Relaxed crystal structures

NaLi2GdBi2 (P-3m1), relaxed in r2SCAN:
{"group": "P-3m1", "cell": {"a": 4.735, "c": 7.571}, "sites": [["Na", "1a", 0, 0, 0], ["Li", "2d", "1/3", "2/3", 0.1649], ["Gd", "1b", 0, 0, 0.5], ["Bi", "2d", "1/3", "2/3", 0.7401]]}

NaMgBi (P4/nmm), relaxed in r2SCAN:
{"group": "P4/nmm", "origin": 1, "cell": {"a": 4.714, "c": 7.804}, "sites": [["Mg", "2a", 0, 0, 0], ["Na", "2c", 0, 0.5, 0.6459], ["Bi", "2c", 0, 0.5, 0.231]]}

Na2PtBi (F-43m), relaxed in r2SCAN:
{"group": "F-43m", "cell": {"a": 6.922}, "sites": [["Bi", "4a", 0, 0, 0], ["Na", "4b", 0.5, 0.5, 0.5], ["Pt", "4c", 0.25, 0.25, 0.25], ["Na", "4d", 0.75, 0.75, 0.75]]}

NaLiPtBi (F-43m), relaxed in r2SCAN:
{"group": "F-43m", "cell": {"a": 6.73}, "sites": [["Bi", "4a", 0, 0, 0], ["Na", "4b", 0.5, 0.5, 0.5], ["Pt", "4c", 0.25, 0.25, 0.25], ["Li", "4d", 0.75, 0.75, 0.75]]}

Na3Li2PdBi2 (P-4m2), relaxed in r2SCAN:
{"group": "P-4m2", "cell": {"a": 4.932, "c": 7.026}, "sites": [["Pd", "1a", 0, 0, 0], ["Na", "1b", 0.5, 0.5, 0], ["Li", "1c", 0.5, 0.5, 0.5], ["Li", "1d", 0, 0, 0.5], ["Bi", "2g", 0, 0.5, 0.2571], ["Na", "2g", 0, 0.5, 0.7567]]}

NaLi3Pt2Bi2 (P-4m2), relaxed in r2SCAN:
{"group": "P-4m2", "cell": {"a": 4.651, "c": 6.695}, "sites": [["Na", "1a", 0, 0, 0], ["Pt", "1b", 0.5, 0.5, 0], ["Li", "1c", 0.5, 0.5, 0.5], ["Pt", "1d", 0, 0, 0.5], ["Bi", "2g", 0, 0.5, 0.262], ["Li", "2g", 0, 0.5, 0.7409]]}

NaLi3Pt2Bi2 (I-42d), relaxed in r2SCAN:
{"group": "I-42d", "cell": {"a": 6.647, "c": 13.091}, "sites": [["Na", "4a", 0, 0, 0], ["Li", "4b", 0, 0, 0.5], ["Pt", "8c", 0, 0, 0.2483], ["Bi", "8d", 0.2634, 0.25, 0.125], ["Li", "8d", 0.7398, 0.25, 0.125]]}

NaLi3Pt2Bi2 (R3m), relaxed in r2SCAN:
{"group": "R3m", "cell": {"a": 4.671, "c": 22.994}, "sites": [["Bi", "3a", 0, 0, 0], ["Pt", "3a", 0, 0, 0.1304], ["Li", "3a", 0, 0, 0.2521], ["Na", "3a", 0, 0, 0.3806], ["Bi", "3a", 0, 0, 0.5069], ["Pt", "3a", 0, 0, 0.6286], ["Li", "3a", 0, 0, 0.7564], ["Li", "3a", 0, 0, 0.8766]]}

NaLi3Rh2Bi2 (P-4m2), relaxed in r2SCAN:
{"group": "P-4m2", "cell": {"a": 4.564, "c": 6.658}, "sites": [["Na", "1a", 0, 0, 0], ["Rh", "1b", 0.5, 0.5, 0], ["Li", "1c", 0.5, 0.5, 0.5], ["Rh", "1d", 0, 0, 0.5], ["Bi", "2g", 0, 0.5, 0.2636], ["Li", "2g", 0, 0.5, 0.7385]]}

NaLi4Pt2Bi2 (P3m1), relaxed in r2SCAN:
{"group": "P3m1", "cell": {"a": 4.648, "c": 8.648}, "sites": [["Bi", "1a", 0, 0, 0], ["Li", "1b", "1/3", "2/3", 0.1297], ["Na", "1c", "2/3", "1/3", 0.2197], ["Li", "1a", 0, 0, 0.3766], ["Pt", "1b", "1/3", "2/3", 0.4677], ["Bi", "1c", "2/3", "1/3", 0.5574], ["Li", "1a", 0, 0, 0.6853], ["Li", "1b", "1/3", "2/3", 0.8004], ["Pt", "1c", "2/3", "1/3", 0.881]]}

NaLi3Pt2Bi2 (Pmm2), relaxed in r2SCAN:
{"group": "Pmm2", "cell": {"a": 4.682, "b": 4.66, "c": 13.308}, "sites": [["Na", "1a", 0, 0, 0], ["Pt", "1d", 0.5, 0.5, -0.0138], ["Bi", "1b", 0, 0.5, 0.144], ["Na", "1c", 0.5, 0, 0.1339], ["Li", "1d", 0.5, 0.5, 0.2732], ["Pt", "1a", 0, 0, 0.2718], ["Bi", "1c", 0.5, 0, 0.3896], ["Li", "1b", 0, 0.5, 0.3871], ["Li", "1a", 0, 0, 0.5079], ["Pt", "1d", 0.5, 0.5, 0.5086], ["Bi", "1b", 0, 0.5, 0.6281], ["Li", "1c", 0.5, 0, 0.6278], ["Li", "1d", 0.5, 0.5, 0.7485], ["Pt", "1a", 0, 0, 0.7462], ["Bi", "1c", 0.5, 0, 0.8653], ["Li", "1b", 0, 0.5, 0.8683]]}

NaLi3Pt2Bi2 (R3m), relaxed in r2SCAN:
{"group": "R3m", "cell": {"a": 4.654, "c": 47.493}, "sites": [["Bi", "3a", 0, 0, 0], ["Na", "3a", 0, 0, 0.6968], ["Na", "3a", 0, 0, 0.3887], ["Pt", "3a", 0, 0, 0.086], ["Bi", "3a", 0, 0, 0.7653], ["Li", "3a", 0, 0, 0.4519], ["Li", "3a", 0, 0, 0.1408], ["Pt", "3a", 0, 0, 0.8253], ["Bi", "3a", 0, 0, 0.512], ["Li", "3a", 0, 0, 0.1982], ["Li", "3a", 0, 0, 0.8832], ["Pt", "3a", 0, 0, 0.5712], ["Bi", "3a", 0, 0, 0.2577], ["Li", "3a", 0, 0, 0.9408], ["Li", "3a", 0, 0, 0.6311], ["Pt", "3a", 0, 0, 0.3178]]}

NaLi3Pt2Bi2 (Amm2), relaxed in r2SCAN:
{"group": "Amm2", "cell": {"a": 4.667, "b": 9.365, "c": 13.284}, "sites": [["Na", "2a", 0, 0, 0.998], ["Pt", "2a", 0, 0, 0.2582], ["Li", "2a", 0, 0, 0.4973], ["Pt", "2a", 0, 0, 0.7494], ["Na", "2b", 0.5, 0, 0.1266], ["Bi", "2b", 0.5, 0, 0.3754], ["Li", "2b", 0.5, 0, 0.6239], ["Bi", "2b", 0.5, 0, 0.8682], ["Pt", "4e", 0.5, 0.2576, 0.9962], ["Bi", "4d", 0, 0.2573, 0.1276], ["Li", "4e", 0.5, 0.2519, 0.2538], ["Li", "4d", 0, 0.2456, 0.3732]]}

Na2PtBi (F-43m), relaxed in HSE06:
{"group": "F-43m", "cell": {"a": 6.928}, "sites": [["Bi", "4a", 0, 0, 0], ["Na", "4b", 0.5, 0.5, 0.5], ["Pt", "4c", 0.25, 0.25, 0.25], ["Na", "4d", 0.75, 0.75, 0.75]]}
